Relaxed structures from a DFT study of an adatom of O on free-standing monolayer MoS2 (2H) under 2% biaxial compression

They can include metastable forms and reference structures, such as a clean host or a free molecule. Learned potentials proposed many of the starting structures, and made any amorphous part.

A slab (Mo36OS72), relaxed in rev-vdW-DF2:
109
Lattice="18.6397 0 0 -9.3199 16.1425 0 0 0 19" pbc="T T F"
S 0.003 1.813 7.216
S 3.108 1.794 7.234
S 6.214 1.794 7.237
S 9.319 1.794 7.236
S 12.425 1.795 7.232
S 15.532 1.815 7.213
S -1.553 4.493 7.235
S 1.555 4.489 7.236
S 4.66 4.485 7.237
S 7.767 4.484 7.237
S 10.873 4.485 7.236
S 13.979 4.491 7.234
S -3.106 7.178 7.24
S 0 7.177 7.24
S 3.106 7.175 7.239
S 6.213 7.174 7.236
S 9.321 7.174 7.236
S 12.428 7.175 7.238
S -4.657 9.864 7.24
S -1.553 9.865 7.242
S 1.551 9.863 7.239
S 4.655 9.86 7.234
S 7.767 9.864 7.232
S 10.878 9.861 7.235
S 6.197 12.544 7.213
S 9.337 12.544 7.214
S -6.206 12.551 7.235
S -3.104 12.554 7.24
S -0.003 12.554 7.239
S 3.099 12.551 7.233
S -7.748 15.238 7.216
S -4.654 15.244 7.236
S -1.554 15.245 7.239
S 1.547 15.244 7.234
S 4.642 15.238 7.213
S 7.767 15.246 7.228
Mo 0.024 0.014 8.798
Mo 6.214 0.001 8.828
Mo 9.32 0.001 8.826
Mo 15.508 0.015 8.795
Mo -1.553 2.692 8.814
Mo 1.55 2.693 8.82
Mo 4.66 2.69 8.825
Mo 7.767 2.691 8.826
Mo 10.873 2.691 8.823
Mo 13.983 2.694 8.817
Mo -3.107 5.383 8.826
Mo 0.001 5.383 8.827
Mo 3.107 5.381 8.828
Mo 6.214 5.381 8.826
Mo 9.32 5.381 8.825
Mo 12.426 5.381 8.826
Mo -4.659 8.072 8.83
Mo -1.553 8.071 8.831
Mo 1.553 8.071 8.83
Mo 4.66 8.071 8.826
Mo 7.767 8.072 8.823
Mo 10.874 8.071 8.826
Mo -6.212 10.76 8.826
Mo -3.106 10.762 8.831
Mo 0 10.762 8.831
Mo 3.106 10.76 8.825
Mo 6.209 10.763 8.817
Mo 9.324 10.763 8.818
Mo 7.767 13.423 8.795
Mo -7.765 13.452 8.814
Mo -4.658 13.452 8.827
Mo -1.553 13.452 8.83
Mo 1.551 13.452 8.825
Mo 4.659 13.452 8.812
Mo -6.212 16.139 8.82
Mo 3.106 16.138 8.817
S 7.764 15.245 10.3
S -0.002 1.791 10.406
S 3.104 1.792 10.41
S 6.213 1.795 10.416
S 9.322 1.794 10.415
S 12.43 1.792 10.407
S 15.534 1.791 10.404
S -1.554 4.48 10.412
S 1.553 4.482 10.415
S 4.661 4.483 10.416
S 7.767 4.484 10.415
S 10.873 4.483 10.414
S 13.98 4.482 10.414
S -3.107 7.173 10.419
S 0.001 7.173 10.42
S 3.109 7.174 10.417
S 6.215 7.176 10.415
S 9.319 7.175 10.414
S 12.425 7.174 10.417
S -4.661 9.865 10.419
S -1.553 9.865 10.42
S 1.555 9.866 10.419
S 4.662 9.866 10.413
S 7.767 9.869 10.407
S 10.871 9.866 10.414
S -6.217 12.557 10.412
S -3.107 12.556 10.42
S 0.002 12.557 10.419
S 3.111 12.558 10.41
S 6.215 12.558 10.403
S 9.318 12.558 10.404
S -7.77 15.245 10.406
S -4.661 15.247 10.415
S -1.553 15.248 10.417
S 1.556 15.247 10.413
S 4.663 15.246 10.403
O 7.759 15.243 11.787

A slab (Mo36OS72, charge -1, net moment 1 μB), relaxed in rev-vdW-DF2:
109
Lattice="18.6397 0 0 -9.3199 16.1425 0 0 0 19" pbc="T T F"
S -0.002 1.8 7.202
S 3.105 1.793 7.212
S 6.211 1.795 7.208
S 9.319 1.796 7.203
S 12.428 1.795 7.203
S 15.539 1.801 7.197
S -1.552 4.484 7.209
S 1.551 4.484 7.212
S 4.66 4.482 7.208
S 7.766 4.484 7.202
S 10.873 4.484 7.203
S 13.984 4.487 7.207
S -3.106 7.178 7.209
S -0.001 7.177 7.209
S 3.104 7.173 7.208
S 6.214 7.173 7.203
S 9.32 7.174 7.203
S 12.429 7.176 7.207
S -4.656 9.864 7.209
S -1.554 9.864 7.205
S 1.549 9.861 7.205
S 4.657 9.864 7.203
S 7.768 9.866 7.203
S 10.878 9.867 7.207
S -6.212 12.556 7.209
S -3.105 12.554 7.209
S -0.005 12.553 7.204
S 3.106 12.555 7.2
S 6.208 12.556 7.192
S 9.33 12.557 7.196
S -7.762 15.24 7.201
S -4.66 15.243 7.212
S -1.556 15.244 7.208
S 1.552 15.244 7.203
S 4.658 15.241 7.192
S 7.769 15.247 7.162
Mo 3.108 0.001 8.801
Mo 6.214 0.001 8.8
Mo 9.32 0.001 8.794
Mo 12.426 0.001 8.79
Mo -1.553 2.69 8.795
Mo 1.555 2.69 8.801
Mo 4.66 2.69 8.8
Mo 7.767 2.693 8.796
Mo 10.873 2.691 8.792
Mo 13.978 2.69 8.793
Mo -3.103 5.383 8.799
Mo -0.003 5.383 8.802
Mo 3.107 5.381 8.8
Mo 6.216 5.38 8.796
Mo 9.318 5.38 8.794
Mo 12.426 5.381 8.795
Mo -4.659 8.072 8.799
Mo -1.553 8.075 8.8
Mo 1.553 8.072 8.798
Mo 4.66 8.071 8.794
Mo 7.767 8.072 8.792
Mo 10.873 8.071 8.795
Mo -6.209 10.763 8.799
Mo -3.103 10.76 8.8
Mo -0.003 10.76 8.797
Mo 3.103 10.763 8.792
Mo 6.214 10.761 8.79
Mo 9.32 10.761 8.793
Mo -4.659 13.448 8.801
Mo 1.553 13.448 8.792
Mo -7.766 13.452 8.795
Mo -1.553 13.451 8.798
Mo 4.66 13.452 8.786
Mo 7.767 13.469 8.782
Mo 6.228 16.134 8.782
Mo 9.305 16.134 8.787
S 7.765 15.244 10.343
S -0.004 1.791 10.39
S 3.106 1.793 10.39
S 6.215 1.797 10.39
S 9.322 1.796 10.385
S 12.427 1.792 10.38
S 15.534 1.79 10.385
S -1.554 4.478 10.39
S 1.552 4.484 10.391
S 4.663 4.484 10.39
S 7.768 4.485 10.388
S 10.871 4.482 10.385
S 13.981 4.482 10.386
S -3.106 7.177 10.391
S 0 7.178 10.392
S 3.108 7.177 10.386
S 6.217 7.176 10.385
S 9.317 7.174 10.385
S 12.426 7.174 10.386
S -4.658 9.864 10.391
S -1.552 9.866 10.392
S 1.553 9.866 10.387
S 4.66 9.869 10.381
S 7.766 9.866 10.38
S 10.872 9.866 10.385
S -6.218 12.557 10.39
S -3.103 12.554 10.392
S 0.001 12.554 10.387
S 3.112 12.559 10.381
S 6.212 12.558 10.38
S 9.318 12.557 10.384
S -7.771 15.243 10.389
S -4.66 15.244 10.391
S -1.551 15.246 10.386
S 1.556 15.244 10.381
S 4.662 15.243 10.38
O 7.767 15.244 11.838
